Relaxed surfaces of ScLuPd10Ni8Ti4 (P4/mmm)

Miller indices refer to the conventional cell with roughly a = 5.4 Å, c = 11.3 Å. A slab's termination, or an adsorbate's site, needn't be the most stable one. Unless it was free, the lattice is the bulk crystal's, which may come from another functional.

A (001) slab (1 Lu, 8 Ni, 10 Pd, 1 Sc and 4 Ti atoms), relaxed in r2SCAN with the first 8 atoms held:
24
Lattice="5.407 0 0 0 5.407 0 0 0 24.6023" pbc="T T F"
Ti 2.703 2.703 11.238
Ti 0 0 11.255
Pd 2.703 0 11.283
Pd 0 2.703 11.283
Pd 1.354 1.354 13.271
Pd 4.053 1.354 13.271
Pd 1.354 4.053 13.271
Pd 4.053 4.053 13.271
Lu 2.703 2.703 7.499
Sc 0 0 7.69
Pd 2.703 0 7.769
Pd 0 2.703 7.769
Ni 1.345 1.345 9.545
Ni 4.062 1.345 9.545
Ni 1.345 4.062 9.545
Ni 4.062 4.062 9.545
Pd 2.703 0 15.291
Pd 0 2.703 15.291
Ti 0 0 15.353
Ti 2.703 2.703 15.358
Ni 1.351 1.351 16.945
Ni 4.056 1.351 16.945
Ni 1.351 4.056 16.945
Ni 4.056 4.056 16.945

A (102) slab (3 Lu, 24 Ni, 30 Pd, 3 Sc and 12 Ti atoms), relaxed in r2SCAN with the first 28 atoms held:
72
Lattice="5.407 0 0 0 15.6426 0 0 0 26.581" pbc="T T F"
Ni 1.331 9.582 11.147
Ni 4.076 9.582 11.147
Sc 0 11.905 11.527
Pd 2.703 11.905 11.527
Ni 1.331 14.227 11.906
Ni 4.076 14.227 11.906
Ti 2.703 0.745 12.075
Pd 0 0.778 12.106
Pd 1.354 3.148 12.505
Pd 4.053 3.148 12.505
Ti 0 5.541 12.921
Pd 2.703 5.52 12.901
Ni 1.331 7.685 13.131
Ni 4.076 7.685 13.131
Pd 0 10.036 13.48
Lu 2.703 10.036 13.48
Ni 1.331 12.386 13.83
Ni 4.076 12.386 13.83
Ti 0 14.531 14.039
Pd 2.703 14.551 14.059
Pd 1.354 1.281 14.456
Pd 4.053 1.281 14.456
Pd 0 3.651 14.855
Ti 2.703 3.684 14.886
Ni 1.331 5.845 15.054
Ni 4.076 5.845 15.054
Sc 0 8.167 15.434
Pd 2.703 8.167 15.434
Sc 0 0.079 7.721
Pd 2.703 0.321 7.764
Ni 1.252 2.377 8.064
Ni 4.155 2.377 8.064
Pd 0 4.553 8.181
Ti 2.703 4.53 8.377
Pd 1.365 6.941 8.569
Pd 4.042 6.941 8.569
Pd 2.703 9.286 8.977
Ti 0 9.276 9.136
Ni 1.228 11.351 9.359
Ni 4.179 11.351 9.359
Lu 2.703 13.729 9.398
Pd 0 13.747 9.544
Ni 1.314 0.416 9.945
Ni 4.093 0.416 9.945
Ti 0 2.637 10.087
Pd 2.703 2.618 10.168
Pd 1.356 5.028 10.539
Pd 4.051 5.028 10.539
Ti 2.703 7.447 10.871
Pd 0 7.378 10.953
Ni 1.344 10.535 15.794
Ni 4.063 10.535 15.794
Pd 0 12.721 16.013
Ti 2.703 12.648 16.098
Pd 1.355 15.059 16.432
Pd 4.052 15.059 16.432
Pd 2.703 1.846 16.751
Ti 0 1.792 16.861
Ni 1.364 4.015 16.985
Ni 4.043 4.015 16.985
Pd 0 6.322 17.337
Lu 2.703 6.305 17.555
Ni 1.243 8.736 17.585
Ni 4.164 8.736 17.585
Ti 0 10.809 17.807
Pd 2.703 10.82 17.985
Pd 1.362 13.183 18.406
Pd 4.045 13.183 18.406
Ti 2.703 0.055 18.576
Ni 1.336 2.147 18.816
Ni 4.071 2.147 18.816
Pd 0 15.611 18.811

A (101) slab (3 Lu, 24 Ni, 30 Pd, 3 Sc and 12 Ti atoms), relaxed in r2SCAN with the first 28 atoms held:
72
Lattice="5.407 0 0 0 12.5293 0 0 0 29.4721" pbc="T T F"
Ni 1.331 11.372 12.097
Ni 4.076 11.372 12.097
Pd 0 9.029 12.498
Lu 2.703 9.029 12.498
Ni 1.331 6.687 12.898
Ni 4.076 6.687 12.898
Ti 0 4.584 13.368
Pd 2.703 4.558 13.356
Pd 1.354 2.18 13.719
Pd 4.053 2.18 13.719
Pd 0 12.334 14.078
Ti 2.703 12.293 14.059
Ni 1.331 10.187 14.573
Ni 4.076 10.187 14.573
Sc 0 7.863 14.936
Pd 2.703 7.863 14.936
Ni 1.331 5.538 15.3
Ni 4.076 5.538 15.3
Pd 0 3.392 15.794
Ti 2.703 3.432 15.814
Pd 1.354 1.015 16.154
Pd 4.053 1.015 16.154
Ti 0 11.141 16.505
Pd 2.703 11.167 16.517
Ni 1.331 9.038 16.974
Ni 4.076 9.038 16.974
Pd 0 6.696 17.375
Lu 2.703 6.696 17.375
Lu 2.703 11.367 7.573
Pd 0 11.346 7.784
Ni 1.249 9.012 8.183
Ni 4.158 9.012 8.183
Pd 2.703 6.902 8.461
Ti 0 6.973 8.624
Pd 1.364 4.525 8.789
Pd 4.043 4.525 8.789
Pd 0 2.074 9.14
Ti 2.703 2.136 9.355
Ni 1.402 0.005 9.675
Ni 4.005 0.005 9.675
Pd 2.703 10.226 10.03
Sc 0 10.189 10.098
Ni 1.345 7.844 10.454
Ni 4.062 7.844 10.454
Ti 2.703 5.731 10.817
Pd 0 5.696 10.923
Pd 1.35 3.334 11.243
Pd 4.057 3.334 11.243
Ti 0 0.945 11.566
Pd 2.703 0.967 11.665
Ni 1.335 4.378 17.752
Ni 4.072 4.378 17.752
Pd 2.703 2.238 18.187
Ti 0 2.303 18.335
Pd 1.353 12.396 18.609
Pd 4.054 12.396 18.609
Pd 0 10.045 18.938
Ti 2.703 10.016 19.033
Ni 1.353 7.886 19.406
Ni 4.054 7.886 19.406
Sc 0 5.499 19.813
Pd 2.703 5.482 19.884
Ni 1.367 3.223 20.118
Ni 4.04 3.223 20.118
Ti 2.703 1.065 20.498
Pd 0 1.136 20.688
Pd 1.363 11.247 21.074
Pd 4.044 11.247 21.074
Ti 0 8.818 21.206
Pd 2.703 8.914 21.412
Ni 1.257 6.844 21.604
Ni 4.15 6.844 21.604

A (103) slab (4 Lu, 32 Ni, 40 Pd, 4 Sc and 16 Ti atoms), relaxed in r2SCAN with the first 32 atoms held:
96
Lattice="5.407 0 0 0 19.7703 0 0 0 27.5187" pbc="T T F"
Ni 1.331 17.535 11.542
Ni 4.076 17.535 11.542
Ti 2.703 19.621 12.134
Pd 0 19.646 12.171
Pd 0 6.586 12.342
Pd 0 13.116 12.257
Lu 2.703 13.116 12.257
Ti 2.703 6.611 12.379
Pd 1.354 2.12 13.03
Pd 4.053 2.12 13.03
Ni 1.331 8.696 12.971
Ni 4.076 8.696 12.971
Ni 1.331 15.351 13.064
Ni 4.076 15.351 13.064
Ti 0 17.412 13.693
Pd 2.703 17.428 13.716
Sc 0 10.898 13.802
Pd 2.703 10.898 13.802
Ti 0 4.384 13.911
Pd 2.703 4.367 13.888
Ni 1.331 6.445 14.54
Ni 4.076 6.445 14.54
Ni 1.331 13.099 14.633
Ni 4.076 13.099 14.633
Pd 1.354 19.675 14.574
Pd 4.053 19.675 14.574
Ti 2.703 15.184 15.225
Pd 0 8.68 15.348
Lu 2.703 8.68 15.348
Pd 0 15.21 15.262
Pd 0 2.149 15.434
Ti 2.703 2.175 15.47
Sc 0 0.036 7.727
Pd 2.703 0.267 7.81
Pd 2.703 13.097 7.785
Ti 0 13.307 7.959
Ni 1.255 2.212 8.518
Ni 4.152 2.212 8.518
Pd 1.358 8.892 8.478
Pd 4.049 8.892 8.478
Ni 1.249 15.177 8.488
Ni 4.158 15.177 8.488
Lu 2.703 17.555 8.969
Pd 0 4.309 9.077
Pd 0 11.091 9.127
Pd 0 17.496 9.122
Ti 2.703 4.285 9.26
Ti 2.703 11.001 9.352
Pd 1.371 6.551 9.891
Pd 4.036 6.551 9.891
Ni 1.346 13.101 9.931
Ni 4.061 13.101 9.931
Ni 1.311 19.705 9.977
Ni 4.096 19.705 9.977
Ti 0 2.084 10.551
Pd 2.703 2.056 10.633
Sc 0 15.336 10.748
Pd 2.703 15.385 10.711
Ti 0 8.825 10.797
Pd 2.703 8.765 10.81
Ni 1.324 10.871 11.428
Ni 4.083 10.871 11.428
Pd 1.354 4.353 11.487
Pd 4.053 4.353 11.487
Ni 1.38 4.226 16.102
Ni 4.027 4.226 16.102
Pd 1.354 17.436 16.123
Pd 4.053 17.436 16.123
Ni 1.326 10.932 16.182
Ni 4.081 10.932 16.182
Ti 0 12.986 16.819
Pd 2.703 13.049 16.801
Sc 0 6.428 16.857
Pd 2.703 6.387 16.909
Pd 2.703 19.758 16.932
Ti 0 19.691 17.033
Ni 1.351 2.062 17.597
Ni 4.056 2.062 17.597
Ni 1.343 8.678 17.671
Ni 4.064 8.678 17.671
Pd 1.368 15.269 17.732
Pd 4.039 15.269 17.732
Ti 2.703 10.785 18.252
Pd 0 4.276 18.41
Ti 2.703 17.626 18.361
Pd 0 10.689 18.478
Lu 2.703 4.148 18.633
Pd 0 17.548 18.57
Ni 1.346 19.663 19.022
Ni 4.061 19.663 19.022
Ni 1.26 6.576 19.111
Ni 4.147 6.576 19.111
Pd 1.356 12.898 19.128
Pd 4.051 12.898 19.128
Ti 0 8.444 19.638
Pd 2.703 8.667 19.811

A (100) slab (2 Lu, 16 Ni, 20 Pd, 2 Sc and 8 Ti atoms), relaxed in r2SCAN with the first 24 atoms held:
48
Lattice="5.407 0 0 0 11.3026 0 0 0 24.704" pbc="T T F"
Sc 0 0 10.323
Pd 2.703 0 10.323
Ti 0 3.635 10.323
Pd 2.703 3.663 10.323
Pd 2.703 7.64 10.323
Ti 0 7.668 10.323
Ni 1.331 1.94 11.655
Ni 4.076 1.94 11.655
Pd 1.354 5.651 11.677
Pd 4.053 5.651 11.677
Ni 1.331 9.362 11.655
Ni 4.076 9.362 11.655
Pd 0 0 13.027
Lu 2.703 0 13.027
Ti 2.703 3.618 13.027
Pd 0 3.663 13.027
Pd 0 7.64 13.027
Ti 2.703 7.685 13.027
Ni 1.331 1.94 14.399
Ni 4.076 1.94 14.399
Pd 1.354 5.651 14.377
Pd 4.053 5.651 14.377
Ni 1.331 9.362 14.399
Ni 4.076 9.362 14.399
Lu 2.703 0 7.55
Pd 0 0 7.746
Pd 0 3.58 7.698
Pd 0 7.722 7.698
Ti 2.703 3.609 7.878
Ti 2.703 7.693 7.878
Pd 1.363 5.651 8.806
Pd 4.044 5.651 8.806
Ni 1.395 1.904 8.982
Ni 4.012 1.904 8.982
Ni 1.395 9.399 8.982
Ni 4.012 9.399 8.982
Sc 0 0 15.741
Ti 0 3.683 15.73
Pd 2.703 3.688 15.712
Ti 0 7.62 15.73
Pd 2.703 7.614 15.712
Pd 2.703 0 15.825
Ni 1.248 1.973 16.84
Ni 4.159 1.973 16.84
Ni 1.248 9.329 16.84
Ni 4.159 9.329 16.84
Pd 1.323 5.651 17.068
Pd 4.084 5.651 17.068

A (201) slab (4 Lu, 32 Ni, 40 Pd, 4 Sc and 16 Ti atoms), relaxed in r2SCAN:
96
Lattice="5.407 0 0 0 23.2428 0 0 0 26.6199" pbc="T T F"
Ni 1.258 8.035 7.854
Ni 4.149 8.035 7.854
Pd 2.703 6.04 8.457
Pd 0 17.981 8.606
Ti 0 6.186 8.665
Ni 1.242 11.923 8.733
Ni 4.165 11.923 8.733
Ti 2.703 17.809 8.861
Pd 2.703 9.771 9.229
Pd 1.365 3.827 9.301
Pd 4.042 3.827 9.301
Sc 0 9.729 9.332
Pd 1.338 15.66 9.285
Pd 4.069 15.66 9.285
Lu 2.703 21.408 9.344
Pd 0 21.317 9.571
Pd 0 1.544 10.185
Ni 1.362 7.486 10.219
Ni 4.045 7.486 10.219
Pd 2.703 13.396 10.159
Ti 0 13.303 10.266
Ni 1.403 19.204 10.337
Ni 4.004 19.204 10.337
Ti 2.703 1.685 10.418
Ti 2.703 5.461 10.981
Pd 0 5.461 11.135
Ni 1.345 11.337 11.094
Ni 4.062 11.337 11.094
Ti 0 17.178 11.064
Pd 2.703 17.158 11.237
Ni 1.398 22.9 11.195
Ni 4.009 22.9 11.195
Pd 0 9.105 11.935
Lu 2.703 9.131 11.925
Pd 1.343 3.234 11.97
Pd 4.064 3.234 11.97
Pd 1.35 14.931 11.986
Pd 4.057 14.931 11.986
Pd 2.703 20.752 12.036
Sc 0 20.744 12.113
Ti 2.703 12.652 12.719
Ti 0 0.97 12.777
Ni 1.335 6.889 12.79
Ni 4.072 6.889 12.79
Pd 0 12.686 12.849
Pd 2.703 1.042 12.94
Ni 1.329 18.523 12.908
Ni 4.078 18.523 12.908
Pd 2.703 4.919 13.68
Ni 1.329 10.681 13.712
Ni 4.078 10.681 13.712
Ti 0 4.991 13.843
Pd 0 16.518 13.771
Ni 1.335 22.315 13.83
Ni 4.072 22.315 13.83
Ti 2.703 16.552 13.901
Sc 0 8.46 14.507
Pd 1.343 2.727 14.65
Pd 4.064 2.727 14.65
Pd 2.703 8.452 14.584
Pd 1.35 14.273 14.634
Pd 4.057 14.273 14.634
Pd 0 20.099 14.685
Lu 2.703 20.073 14.695
Ni 1.398 6.304 15.425
Ni 4.009 6.304 15.425
Pd 2.703 12.046 15.383
Pd 0 0.5 15.485
Ni 1.345 17.867 15.526
Ni 4.062 17.867 15.526
Ti 2.703 0.5 15.639
Ti 0 12.026 15.555
Ti 2.703 4.276 16.201
Ni 1.403 10 16.283
Ni 4.004 10 16.283
Pd 0 4.417 16.434
Ti 0 15.901 16.354
Ni 1.362 21.717 16.401
Ni 4.045 21.717 16.401
Pd 2.703 15.808 16.461
Pd 0 7.887 17.049
Pd 1.365 2.134 17.319
Pd 4.042 2.134 17.319
Lu 2.703 7.796 17.276
Pd 1.338 13.544 17.335
Pd 4.069 13.544 17.335
Sc 0 19.475 17.288
Pd 2.703 19.433 17.391
Ti 2.703 11.394 17.759
Ni 1.242 17.281 17.887
Ni 4.165 17.281 17.887
Pd 0 11.223 18.013
Ti 0 23.018 17.955
Pd 2.703 23.164 18.163
Ni 1.258 21.169 18.766
Ni 4.149 21.169 18.766

A (110) slab (3 Lu, 24 Ni, 30 Pd, 3 Sc and 12 Ti atoms), relaxed in r2SCAN with the first 24 atoms held:
72
Lattice="7.6466 0 0 0 11.3026 0 0 0 24.8274" pbc="T T F"
Sc 0 0 11.443
Lu 3.823 0 11.443
Ni 1.882 1.94 11.443
Ni 5.764 1.94 11.443
Ti 0 3.635 11.443
Ti 3.823 3.618 11.443
Pd 1.914 5.651 11.443
Pd 5.732 5.651 11.443
Ti 0 7.668 11.443
Ti 3.823 7.685 11.443
Ni 1.882 9.362 11.443
Ni 5.764 9.362 11.443
Ni 0 1.94 13.326
Ni 0 9.362 13.326
Pd 1.912 0 13.355
Pd 5.735 0 13.355
Ni 3.823 1.94 13.384
Pd 1.912 3.663 13.355
Pd 5.735 3.663 13.355
Pd 0 5.651 13.357
Pd 3.823 5.651 13.352
Pd 1.912 7.64 13.355
Pd 5.735 7.64 13.355
Ni 3.823 9.362 13.384
Lu 0 0 7.349
Sc 3.823 0 7.509
Pd 1.911 5.651 7.519
Pd 5.736 5.651 7.519
Ti 0 3.536 7.729
Ti 3.823 3.542 7.723
Ti 0 7.766 7.729
Ti 3.823 7.761 7.723
Ni 1.927 1.954 7.806
Ni 5.72 1.954 7.806
Ni 1.927 9.349 7.806
Ni 5.72 9.349 7.806
Pd 0 5.651 9.446
Pd 3.823 5.651 9.448
Pd 1.883 0 9.472
Pd 5.764 0 9.472
Ni 0 1.92 9.517
Ni 3.823 1.923 9.496
Ni 0 9.383 9.517
Ni 3.823 9.379 9.496
Pd 1.912 3.713 9.552
Pd 5.735 3.713 9.552
Pd 1.912 7.59 9.552
Pd 5.735 7.59 9.552
Sc 3.823 0 15.242
Lu 0 0 15.263
Ni 1.935 1.948 15.282
Ni 5.712 1.948 15.282
Ti 0 3.64 15.341
Ti 3.823 3.655 15.333
Pd 1.909 5.651 15.324
Pd 5.738 5.651 15.324
Ti 3.823 7.648 15.333
Ti 0 7.663 15.341
Ni 1.935 9.355 15.282
Ni 5.712 9.355 15.282
Ni 3.823 1.901 16.944
Ni 3.823 9.402 16.944
Ni 0 1.946 16.982
Ni 0 9.357 16.982
Pd 1.96 0 17.135
Pd 5.686 0 17.135
Pd 1.924 3.616 17.185
Pd 5.723 3.616 17.185
Pd 0 5.651 17.213
Pd 3.823 5.651 17.213
Pd 1.924 7.686 17.185
Pd 5.723 7.686 17.185
